Relaxed structures: amorphous Al0.6Zn0.4O0.95N0.24 on GaN

The learned potential PET-MAD made the insulator by melting and quenching. DFT then relaxed each cell, the stacks only partly.

A periodic stack with two interfaces, and hydrogen caps where the channel is cut (Al39Ga120H18N137O68Zn26), relaxed in r2SCAN:
408
Lattice="9.5674 5.5237 0 -9.5674 5.5237 0 0 0 48.1027" pbc="T T T"
Ga -6.43 5.484 0.05
Ga 6.396 5.491 0.01
Ga -1.636 8.189 0.032
Ga 1.585 8.213 0.037
Ga -0.062 10.966 0.005
Ga 1.589 2.723 0.063
Ga -3.253 5.486 0.173
Ga -4.804 8.241 0.176
N -0.054 1.796 0.547
N -1.615 4.586 0.613
N 1.605 4.59 0.577
N 4.778 4.583 0.636
N -0.021 7.286 0.595
N 3.186 7.319 0.641
N 6.378 7.352 0.565
N -4.842 4.55 0.682
N -6.412 7.317 0.711
N -3.217 7.32 0.73
N -1.616 10.045 0.674
N 1.55 10.076 0.654
Ga -0.021 1.838 2.541
Ga -3.181 1.85 2.54
Ga 1.598 4.615 2.546
Ga -4.796 4.59 2.618
Ga -1.582 4.595 2.561
Ga 4.777 4.615 2.588
Ga -0.003 7.346 2.565
Ga -6.389 7.357 2.637
Ga 3.194 7.356 2.579
Ga -1.598 10.117 2.604
Ga 1.585 10.12 2.599
Ga -3.186 7.362 2.651
N 0 0 3.237
N -4.784 2.762 3.237
N -1.595 2.762 3.237
N 1.595 2.762 3.237
N 4.784 2.762 3.237
N -6.378 5.524 3.237
N -3.189 5.524 3.237
N 0 5.524 3.237
N 3.189 5.524 3.237
N 6.378 5.524 3.237
N -1.595 8.286 3.237
N 1.595 8.286 3.237
Ga 0 0 5.194
Ga -4.784 2.762 5.194
Ga -1.595 2.762 5.194
Ga 1.595 2.762 5.194
Ga 4.784 2.762 5.194
Ga -6.378 5.524 5.194
Ga -3.189 5.524 5.194
Ga 0 5.524 5.194
Ga 3.189 5.524 5.194
Ga 6.378 5.524 5.194
Ga -1.595 8.286 5.194
Ga 1.595 8.286 5.194
N -3.189 1.841 5.835
N 0 1.841 5.835
N 3.189 1.841 5.835
N -7.973 4.603 5.835
N -4.784 4.603 5.835
N -1.595 4.603 5.835
N 1.595 4.603 5.835
N 4.784 4.603 5.835
N 7.973 4.603 5.835
N -3.189 7.365 5.835
N 0 7.365 5.835
N 3.189 7.365 5.835
Ga -3.189 1.841 7.792
Ga 0 1.841 7.792
Ga 3.189 1.841 7.792
Ga -7.973 4.603 7.792
Ga -4.784 4.603 7.792
Ga -1.595 4.603 7.792
Ga 1.595 4.603 7.792
Ga 4.784 4.603 7.792
Ga 7.973 4.603 7.792
Ga -3.189 7.365 7.792
Ga 0 7.365 7.792
Ga 3.189 7.365 7.792
N 0 0 8.432
N -4.784 2.762 8.432
N -1.595 2.762 8.432
N 1.595 2.762 8.432
N 4.784 2.762 8.432
N -6.378 5.524 8.432
N -3.189 5.524 8.432
N 0 5.524 8.432
N 3.189 5.524 8.432
N 6.378 5.524 8.432
N -1.595 8.286 8.432
N 1.595 8.286 8.432
Ga 0 0 10.389
Ga -4.784 2.762 10.389
Ga -1.595 2.762 10.389
Ga 1.595 2.762 10.389
Ga 4.784 2.762 10.389
Ga -6.378 5.524 10.389
Ga -3.189 5.524 10.389
Ga 0 5.524 10.389
Ga 3.189 5.524 10.389
Ga 6.378 5.524 10.389
Ga -1.595 8.286 10.389
Ga 1.595 8.286 10.389
N -3.189 1.841 11.029
N 0 1.841 11.029
N 3.189 1.841 11.029
N -7.973 4.603 11.029
N -4.784 4.603 11.029
N -1.595 4.603 11.029
N 1.595 4.603 11.029
N 4.784 4.603 11.029
N 7.973 4.603 11.029
N -3.189 7.365 11.029
N 0 7.365 11.029
N 3.189 7.365 11.029
H -3.189 1.841 12.049
H 0 1.841 12.049
H 3.189 1.841 12.049
H -7.973 4.603 12.049
H -1.595 4.603 12.049
H 4.784 4.603 12.049
H -3.189 7.365 12.049
H 0 7.365 12.049
H 3.189 7.365 12.049
H -3.189 1.841 16.009
H 0 1.841 16.009
H 3.189 1.841 16.009
H -7.973 4.603 16.009
H -1.595 4.603 16.009
H 4.784 4.603 16.009
H -3.189 7.365 16.009
H 0 7.365 16.009
H 3.189 7.365 16.009
N -3.189 1.841 17.029
N 0 1.841 17.029
N 3.189 1.841 17.029
N -7.973 4.603 17.029
N -4.784 4.603 17.029
N -1.595 4.603 17.029
N 1.595 4.603 17.029
N 4.784 4.603 17.029
N 7.973 4.603 17.029
N -3.189 7.365 17.029
N 0 7.365 17.029
N 3.189 7.365 17.029
Ga 0 0 17.669
Ga -4.784 2.762 17.669
Ga -1.595 2.762 17.669
Ga 1.595 2.762 17.669
Ga 4.784 2.762 17.669
Ga -6.378 5.524 17.669
Ga -3.189 5.524 17.669
Ga 0 5.524 17.669
Ga 3.189 5.524 17.669
Ga 6.378 5.524 17.669
Ga -1.595 8.286 17.669
Ga 1.595 8.286 17.669
N 0 0 19.626
N -4.784 2.762 19.626
N -1.595 2.762 19.626
N 1.595 2.762 19.626
N 4.784 2.762 19.626
N -6.378 5.524 19.626
N -3.189 5.524 19.626
N 0 5.524 19.626
N 3.189 5.524 19.626
N 6.378 5.524 19.626
N -1.595 8.286 19.626
N 1.595 8.286 19.626
Ga -3.189 1.841 20.266
Ga 0 1.841 20.266
Ga 3.189 1.841 20.266
Ga -7.973 4.603 20.266
Ga -4.784 4.603 20.266
Ga -1.595 4.603 20.266
Ga 1.595 4.603 20.266
Ga 4.784 4.603 20.266
Ga 7.973 4.603 20.266
Ga -3.189 7.365 20.266
Ga 0 7.365 20.266
Ga 3.189 7.365 20.266
N -3.189 1.841 22.223
N 0 1.841 22.223
N 3.189 1.841 22.223
N -7.973 4.603 22.223
N -4.784 4.603 22.223
N -1.595 4.603 22.223
N 1.595 4.603 22.223
N 4.784 4.603 22.223
N 7.973 4.603 22.223
N -3.189 7.365 22.223
N 0 7.365 22.223
N 3.189 7.365 22.223
Ga 0 0 22.863
Ga -4.784 2.762 22.863
Ga -1.595 2.762 22.863
Ga 1.595 2.762 22.863
Ga 4.784 2.762 22.863
Ga -6.378 5.524 22.863
Ga -3.189 5.524 22.863
Ga 0 5.524 22.863
Ga 3.189 5.524 22.863
Ga 6.378 5.524 22.863
Ga -1.595 8.286 22.863
Ga 1.595 8.286 22.863
N 0 0 24.82
N -4.784 2.762 24.82
N -1.595 2.762 24.82
N 1.595 2.762 24.82
N 4.784 2.762 24.82
N -6.378 5.524 24.82
N -3.189 5.524 24.82
N 0 5.524 24.82
N 3.189 5.524 24.82
N 6.378 5.524 24.82
N -1.595 8.286 24.82
N 1.595 8.286 24.82
Ga -3.184 1.855 25.449
Ga 4.78 4.611 25.448
Ga -3.19 7.374 25.447
Ga 0.007 1.838 25.486
Ga 3.183 1.849 25.465
Ga -7.972 4.603 25.484
Ga -4.785 4.61 25.461
Ga -1.58 4.61 25.47
Ga 1.595 4.612 25.501
Ga 0.007 7.37 25.464
Ga 3.19 7.372 25.471
Ga -1.587 10.129 25.467
N 0.029 1.846 27.447
N -3.157 1.911 27.406
N 3.182 1.897 27.416
N -7.939 4.625 27.437
N 7.979 4.629 27.426
N -4.766 4.655 27.427
N -1.54 4.653 27.413
N 4.799 4.665 27.39
N -3.199 7.415 27.39
N 0.028 7.434 27.393
N 3.228 7.419 27.431
N 1.624 4.659 27.472
Ga -4.746 2.83 28.03
Ga -1.539 2.818 28.039
Ga 4.772 2.827 28.007
Ga -3.143 5.574 27.989
Ga 6.398 5.586 27.962
Ga -1.584 8.293 28.013
Ga 1.595 2.813 28.1
Ga -9.542 5.51 28.145
Ga -6.367 5.587 28.053
Ga 3.224 5.585 28.084
Ga 1.621 8.31 28.086
Ga 0.031 5.625 28.171
O -3.086 5.647 29.835
O -1.494 2.831 29.915
O 4.717 2.968 29.866
O -6.314 5.692 29.922
O 6.316 5.742 29.866
O 3.46 5.778 29.942
O -1.677 8.214 29.892
O -4.622 2.811 29.98
O 1.557 2.834 29.992
N 0.02 5.888 30.009
O 1.716 8.259 29.968
N 0.01 10.915 30.045
Zn 6.404 3.79 30.519
Zn -1.431 0.995 30.625
Al 4.887 6.622 30.568
Zn 1.473 0.956 30.705
Zn -2.915 3.903 30.732
Zn -4.68 6.611 30.7
Zn -0.025 9.113 30.725
Zn -6.306 3.827 30.84
Zn 0.108 4.103 30.818
Zn 3.089 3.74 30.959
Al -1.607 6.53 30.97
Al 1.388 6.669 31.119
O -1.595 4.858 31.909
O -3.099 7.082 31.934
O 1.871 4.969 31.973
O -0.133 7.536 32.041
O 5.131 6.59 32.286
O 2.563 7.564 32.267
O 3.907 2.272 32.36
O 6.257 4.196 32.405
O -1.631 1.174 32.56
N -5.982 4.688 32.575
O 1.329 1.306 32.734
Al -3.993 8.181 32.928
Al 6.502 5.813 33.075
Zn 3.361 6 33.077
Al -6.548 6.402 33.096
Al -0.243 1.75 33.54
Al 2.754 8.805 33.516
Al -1.599 4.785 33.696
O -0.257 3.544 33.854
Al 0.004 7.635 33.863
Al -4.808 4.621 34.12
Zn 1.559 4.328 34.192
O -3.149 4.342 34.262
O 1.247 9.099 34.313
O 3.6 4.666 34.37
O 1.194 6.342 34.411
O -1.418 6.443 34.396
O -5.666 6.142 34.627
O -3.828 8.304 34.711
O 6.335 5.571 34.834
O 4.018 8.639 34.759
O -1.018 8.864 34.758
N -0.43 0.885 35.129
Al 5.048 4.426 35.311
Al -2.215 7.739 35.335
Al 0.217 10.059 35.56
O 1.983 2.875 35.838
Zn -5.792 7.523 35.929
Zn 1.741 6.965 36.031
Al 7.558 6.059 36.114
Al 0.74 1.701 36.31
Zn 4.911 8.152 36.478
O -8.036 5.636 36.69
O -1.078 10.24 36.971
N 4.773 4.175 37.084
O 3.265 6.823 37.133
O -2.257 7.888 37.082
N 6.512 7.174 37.217
O 0.901 8.37 37.21
Zn 2.824 4.311 37.328
O -4.914 6.948 37.554
O -5.736 3.82 37.728
Zn -6.253 5.611 37.781
O -0.167 2.038 37.853
Al -3.834 8.289 37.905
Al -0.766 8.664 38.021
Al 2.584 8.18 38.122
Zn 5.153 5.958 38.157
Al -1.895 2.472 38.409
Zn -9.043 5.624 38.417
N 1.395 4.604 38.572
Zn -0.398 5.384 38.882
N -1.963 4.2 39.234
Zn 1.23 2.83 39.344
O -0.839 7.282 39.289
O -7.319 6.458 39.356
O -3.234 8.764 39.498
Zn 2.533 5.789 39.555
N -0.26 9.863 39.602
N 2.335 7.72 39.843
N 4.492 5.695 39.992
O -1.789 1.649 40.064
Zn -3.36 5.24 40.141
Al 1.236 8.926 40.549
Al 5.535 4.374 40.633
Al 8.452 5.662 40.709
Al -1.446 8.226 40.671
Al -1.527 3.315 40.853
Al -6.491 5.963 40.856
O 0.214 3.08 41.068
N -4.676 6.006 41.401
Zn 3.878 6.96 41.356
O -7.136 4.446 41.483
O 7.122 4.784 41.465
O 0.061 8.633 41.817
O 2.599 1.797 41.929
O -2.58 4.069 41.995
O -2.356 7.656 42.019
O 0.047 0.49 42.056
O 4.991 3.59 42.122
Al 0.89 2.1 42.362
Al -5.266 7.555 42.456
Al -3.601 5.202 42.838
Al -2.757 9.131 42.874
Al -6.438 3.755 43.037
Al 0.189 9.973 42.96
N 3.478 7.527 43.09
O -4.978 4.509 43.837
O 0.719 2.798 43.886
O -1.278 9.811 43.858
O 1.641 9.872 43.961
O -2.664 5.949 44.207
O -5.321 7.175 44.185
O -3.438 8.962 44.501
Zn 4.024 7.142 44.864
Al -3.478 7.336 45.318
Al 0.27 3.345 45.449
Zn 4.834 4.513 45.515
Al -1.828 4.944 45.518
Al -4.952 4.606 45.62
Zn 1.59 6.292 45.579
Al -6.376 7.257 45.627
Al -1.77 9.731 45.551
Al 1.525 9.905 45.725
N -1.507 3.159 45.992
N 0.011 5.288 45.957
N 3.404 5.652 46.034
O -4.869 2.98 46.224
N -6.539 5.463 46.207
O 1.756 2.62 46.281
O 6.571 5.241 46.305
O -1.978 8.063 46.291
O 1.657 8.241 46.276
O -0.118 10.409 46.27
O -3.493 5.542 46.362
O -4.901 7.984 46.436
Ga -1.647 2.771 47.819
Ga -0.017 5.446 47.932
Ga 3.23 5.513 47.95
Ga 4.753 8.237 48.062

A periodic stack with two interfaces, and hydrogen caps where the channel is cut (Al39Ga120H18N137O68Zn26), relaxed in r2SCAN:
408
Lattice="9.5674 5.5237 0 -9.5674 5.5237 0 0 0 50.4371" pbc="T T T"
Ga 4.799 2.789 0.011
Ga 3.232 5.525 0.093
Ga 6.371 5.5 0.104
Ga -1.599 8.275 0.055
Ga -4.748 2.795 0.312
N -0.038 1.91 0.51
N 3.174 1.852 0.607
N -4.82 4.644 0.602
N -1.627 4.623 0.622
N 1.595 4.658 0.629
N 0.033 7.365 0.612
N 1.57 10.122 0.598
N 4.79 4.608 0.724
N 7.981 4.608 0.665
N 6.381 7.346 0.692
N -3.199 7.384 0.704
N 3.218 7.382 0.678
Ga -0.004 1.858 2.53
Ga -3.17 1.834 2.645
Ga 3.186 1.842 2.55
Ga -7.972 4.607 2.556
Ga -4.792 4.639 2.594
Ga -1.595 4.609 2.563
Ga 1.585 4.607 2.577
Ga 4.785 4.594 2.635
Ga -3.192 7.37 2.611
Ga 0.005 7.359 2.567
Ga 3.177 7.362 2.642
Ga -1.586 10.122 2.603
N 0 0 3.237
N -4.784 2.762 3.237
N -1.595 2.762 3.237
N 1.595 2.762 3.237
N 4.784 2.762 3.237
N -6.378 5.524 3.237
N -3.189 5.524 3.237
N 0 5.524 3.237
N 3.189 5.524 3.237
N 6.378 5.524 3.237
N -1.595 8.286 3.237
N 1.595 8.286 3.237
Ga 0 0 5.194
Ga -4.784 2.762 5.194
Ga -1.595 2.762 5.194
Ga 1.595 2.762 5.194
Ga 4.784 2.762 5.194
Ga -6.378 5.524 5.194
Ga -3.189 5.524 5.194
Ga 0 5.524 5.194
Ga 3.189 5.524 5.194
Ga 6.378 5.524 5.194
Ga -1.595 8.286 5.194
Ga 1.595 8.286 5.194
N -3.189 1.841 5.835
N 0 1.841 5.835
N 3.189 1.841 5.835
N -7.973 4.603 5.835
N -4.784 4.603 5.835
N -1.595 4.603 5.835
N 1.595 4.603 5.835
N 4.784 4.603 5.835
N 7.973 4.603 5.835
N -3.189 7.365 5.835
N 0 7.365 5.835
N 3.189 7.365 5.835
Ga -3.189 1.841 7.792
Ga 0 1.841 7.792
Ga 3.189 1.841 7.792
Ga -7.973 4.603 7.792
Ga -4.784 4.603 7.792
Ga -1.595 4.603 7.792
Ga 1.595 4.603 7.792
Ga 4.784 4.603 7.792
Ga 7.973 4.603 7.792
Ga -3.189 7.365 7.792
Ga 0 7.365 7.792
Ga 3.189 7.365 7.792
N 0 0 8.432
N -4.784 2.762 8.432
N -1.595 2.762 8.432
N 1.595 2.762 8.432
N 4.784 2.762 8.432
N -6.378 5.524 8.432
N -3.189 5.524 8.432
N 0 5.524 8.432
N 3.189 5.524 8.432
N 6.378 5.524 8.432
N -1.595 8.286 8.432
N 1.595 8.286 8.432
Ga 0 0 10.389
Ga -4.784 2.762 10.389
Ga -1.595 2.762 10.389
Ga 1.595 2.762 10.389
Ga 4.784 2.762 10.389
Ga -6.378 5.524 10.389
Ga -3.189 5.524 10.389
Ga 0 5.524 10.389
Ga 3.189 5.524 10.389
Ga 6.378 5.524 10.389
Ga -1.595 8.286 10.389
Ga 1.595 8.286 10.389
N -3.189 1.841 11.029
N 0 1.841 11.029
N 3.189 1.841 11.029
N -7.973 4.603 11.029
N -4.784 4.603 11.029
N -1.595 4.603 11.029
N 1.595 4.603 11.029
N 4.784 4.603 11.029
N 7.973 4.603 11.029
N -3.189 7.365 11.029
N 0 7.365 11.029
N 3.189 7.365 11.029
H -3.189 1.841 12.049
H 0 1.841 12.049
H 3.189 1.841 12.049
H -7.973 4.603 12.049
H -1.595 4.603 12.049
H 4.784 4.603 12.049
H -3.189 7.365 12.049
H 0 7.365 12.049
H 3.189 7.365 12.049
H -3.189 1.841 16.009
H 0 1.841 16.009
H 3.189 1.841 16.009
H -7.973 4.603 16.009
H -1.595 4.603 16.009
H 4.784 4.603 16.009
H -3.189 7.365 16.009
H 0 7.365 16.009
H 3.189 7.365 16.009
N -3.189 1.841 17.029
N 0 1.841 17.029
N 3.189 1.841 17.029
N -7.973 4.603 17.029
N -4.784 4.603 17.029
N -1.595 4.603 17.029
N 1.595 4.603 17.029
N 4.784 4.603 17.029
N 7.973 4.603 17.029
N -3.189 7.365 17.029
N 0 7.365 17.029
N 3.189 7.365 17.029
Ga 0 0 17.669
Ga -4.784 2.762 17.669
Ga -1.595 2.762 17.669
Ga 1.595 2.762 17.669
Ga 4.784 2.762 17.669
Ga -6.378 5.524 17.669
Ga -3.189 5.524 17.669
Ga 0 5.524 17.669
Ga 3.189 5.524 17.669
Ga 6.378 5.524 17.669
Ga -1.595 8.286 17.669
Ga 1.595 8.286 17.669
N 0 0 19.626
N -4.784 2.762 19.626
N -1.595 2.762 19.626
N 1.595 2.762 19.626
N 4.784 2.762 19.626
N -6.378 5.524 19.626
N -3.189 5.524 19.626
N 0 5.524 19.626
N 3.189 5.524 19.626
N 6.378 5.524 19.626
N -1.595 8.286 19.626
N 1.595 8.286 19.626
Ga -3.189 1.841 20.266
Ga 0 1.841 20.266
Ga 3.189 1.841 20.266
Ga -7.973 4.603 20.266
Ga -4.784 4.603 20.266
Ga -1.595 4.603 20.266
Ga 1.595 4.603 20.266
Ga 4.784 4.603 20.266
Ga 7.973 4.603 20.266
Ga -3.189 7.365 20.266
Ga 0 7.365 20.266
Ga 3.189 7.365 20.266
N -3.189 1.841 22.223
N 0 1.841 22.223
N 3.189 1.841 22.223
N -7.973 4.603 22.223
N -4.784 4.603 22.223
N -1.595 4.603 22.223
N 1.595 4.603 22.223
N 4.784 4.603 22.223
N 7.973 4.603 22.223
N -3.189 7.365 22.223
N 0 7.365 22.223
N 3.189 7.365 22.223
Ga 0 0 22.863
Ga -4.784 2.762 22.863
Ga -1.595 2.762 22.863
Ga 1.595 2.762 22.863
Ga 4.784 2.762 22.863
Ga -6.378 5.524 22.863
Ga -3.189 5.524 22.863
Ga 0 5.524 22.863
Ga 3.189 5.524 22.863
Ga 6.378 5.524 22.863
Ga -1.595 8.286 22.863
Ga 1.595 8.286 22.863
N 0 0 24.82
N -4.784 2.762 24.82
N -1.595 2.762 24.82
N 1.595 2.762 24.82
N 4.784 2.762 24.82
N -6.378 5.524 24.82
N -3.189 5.524 24.82
N 0 5.524 24.82
N 3.189 5.524 24.82
N 6.378 5.524 24.82
N -1.595 8.286 24.82
N 1.595 8.286 24.82
Ga -3.189 1.841 25.427
Ga 4.772 4.605 25.45
Ga 0.005 1.829 25.451
Ga 3.183 1.842 25.483
Ga -4.784 4.611 25.461
Ga -1.592 4.612 25.466
Ga 1.595 4.597 25.472
Ga -3.178 7.369 25.465
Ga 0.009 7.367 25.512
Ga 3.174 7.369 25.486
Ga -1.585 10.125 25.478
Ga 1.594 10.112 25.49
N 6.388 7.355 27.349
N 0.003 1.795 27.381
N -4.773 4.618 27.409
N -1.59 4.606 27.428
N 1.592 4.576 27.413
N 4.748 4.598 27.383
N -3.146 7.37 27.407
N 3.167 7.372 27.439
N -1.577 10.115 27.449
N 1.597 10.08 27.427
N 3.179 1.839 27.452
N 0.017 7.344 27.496
Ga -1.577 2.737 27.933
Ga 6.356 5.497 27.976
Ga -4.768 8.278 28
Ga 4.79 8.279 27.97
Ga 1.561 2.751 28.091
Ga -6.379 5.501 28.056
Ga -3.188 5.527 28.062
Ga 0.012 5.488 28.092
Ga 3.171 5.528 28.06
Ga -1.561 8.29 28.103
Ga 0.027 11.025 28.094
Ga 1.603 8.278 28.26
O -1.663 2.73 29.807
O -4.575 2.797 29.798
O 6.157 5.724 29.771
O -4.449 8.425 29.801
O 1.167 2.507 29.893
O 0.23 5.222 29.948
O -6.528 5.465 29.89
O 3.046 5.546 29.921
O -3.183 5.874 29.884
O 0.283 10.848 29.961
O -1.524 8.38 30.056
N 1.532 8.155 30.226
Al -3.157 1.849 30.319
Zn 4.595 4.616 30.614
Al -7.895 6.416 30.589
Al -3.097 7.595 30.553
Zn -6.191 3.62 30.712
Al -0.365 3.662 30.732
Al 1.586 6.266 30.739
Al 0.006 9.25 30.849
Al -3.377 5.171 31.555
O -1.782 4.522 31.87
O 6.508 7.066 32.003
O -3.475 6.864 32.126
O -4.598 4.013 32.169
O -7.389 6.674 32.198
O 0.103 3.084 32.338
O 5.272 4.092 32.346
O 1.479 5.939 32.399
O -0.193 9.79 32.473
Al 5.996 5.576 32.924
Al -3.952 2.659 33.118
Zn -4.639 7.861 33.245
Al 1.346 2.202 33.252
Al -1.145 3.855 33.395
O 4.634 6.678 33.479
O 2.38 3.568 33.887
Al 1.494 5.175 33.914
Al -0.528 10.729 33.908
O -2.563 3.135 34.144
N 7.202 5.404 34.242
O 0.239 1.314 34.301
O -0.087 4.642 34.574
O -5.362 7.27 34.943
Al 4.131 6.247 35.139
O 2.331 6.166 35.199
Zn -2.582 1.608 35.405
Al 3.398 3.276 35.374
O 0.053 10.184 35.532
Al 6.546 4.509 35.723
N 4.673 4.576 35.796
O 5.085 7.565 35.785
O -2.193 8.518 36.19
Zn 0.001 0.991 36.297
Zn -5.541 5.894 36.276
Zn 0.209 3.939 36.433
O 2.149 3.213 36.531
Al -0.512 8.909 36.538
O 7.279 5.73 36.891
Al 1.871 6.577 36.9
O 1.001 8.106 37.044
Al 4.738 8.111 37.405
N -5.397 4.38 37.458
O 0.724 5.449 37.536
N -0.118 2.381 37.633
O 3.468 6.771 37.715
Zn 4.196 4.722 37.85
O -6.601 6.687 37.878
Zn -3.074 7.837 37.958
Al 1.812 2.487 38.158
O -2.927 6.083 38.274
O -0.758 9.324 38.316
N -3.306 2.892 38.431
Al 7.461 4.977 38.471
O 5.968 4.048 38.64
Al -3.823 4.656 38.571
Al -1.629 2.392 38.802
Al -6.358 5.248 38.82
Al 0.815 8.624 38.756
O 2.699 3.955 39.014
Zn 1.132 5.218 39.384
O 8.152 6.193 39.499
O 1.855 9.82 39.511
O 0.945 7.216 39.72
O 1.563 1.781 39.961
N -4.962 4.917 40.142
Al -0.038 1.27 40.468
O -0.923 2.891 40.461
Zn 3.766 8.798 40.587
Zn 2.857 3.082 40.724
Al 1.06 7.026 41.448
O 0.792 5.253 41.461
Zn 1.502 9.743 41.64
Zn -4.029 5.11 41.769
Zn -0.972 4.201 41.894
N -9.42 5.582 41.941
N 2.615 8.057 41.893
O -0.156 7.956 42.262
N 3.339 3.504 42.487
Zn -1.011 9.744 42.675
O -2.417 5.398 42.792
Zn 1.55 3.888 42.938
Zn 4.27 4.986 42.862
Zn 0.039 1.442 43.166
Al 3.763 7.984 43.324
O -4.84 3.939 43.358
N -0.183 3.215 43.542
Zn -1.45 7.056 43.515
O 4.945 6.572 43.583
N -1.832 8.946 44.175
Zn -3.432 4.458 44.469
O -0.012 5.828 44.648
O 2.891 7.218 44.731
Al -0.631 4.195 45.05
Al 4.493 6.317 45.338
Al 1.294 6.755 45.361
Al -3.166 9.071 45.532
Al -0.534 9.426 45.494
O -9.068 5.375 45.729
N -2.32 4.024 45.915
N 5.029 4.736 46.002
Zn -0.06 1.661 46.069
O 0.49 8.125 46.096
O -3.313 7.458 46.184
O 0.497 3.474 46.251
O -1.898 1.327 46.618
O -1.83 9.666 46.637
O 2.078 5.866 46.723
O 4.713 7.503 46.781
Al -3.026 2.617 46.993
Zn -8.104 5.171 47.453
Al 1.189 4.446 47.563
Zn -1.839 4.872 47.7
Al 7.816 5.476 47.702
Al 3.112 7.022 47.707
Al 4.939 4.652 47.852
Zn -0.002 7.364 47.894
Al -3.187 7.465 47.906
Zn -6.12 7.381 48.046
N -0.093 5.439 48.429
N -6.569 5.598 48.37
N 4.95 2.951 48.557
O 1.93 3.197 48.559
O 9.333 5.5 48.57
O -3.264 5.846 48.607
O 1.922 7.997 48.577
O -2.531 3.068 48.652
O 6.366 5.448 48.68
O 3.72 5.715 48.719
O -1.648 8.072 48.671
Ga -6.449 5.534 50.227
Ga -1.707 2.82 50.326
Ga -0.031 5.52 50.327
Ga -0.015 0.019 50.407
Ga 1.618 2.83 50.367
Ga -3.212 5.575 50.416
Ga 1.635 8.283 50.419
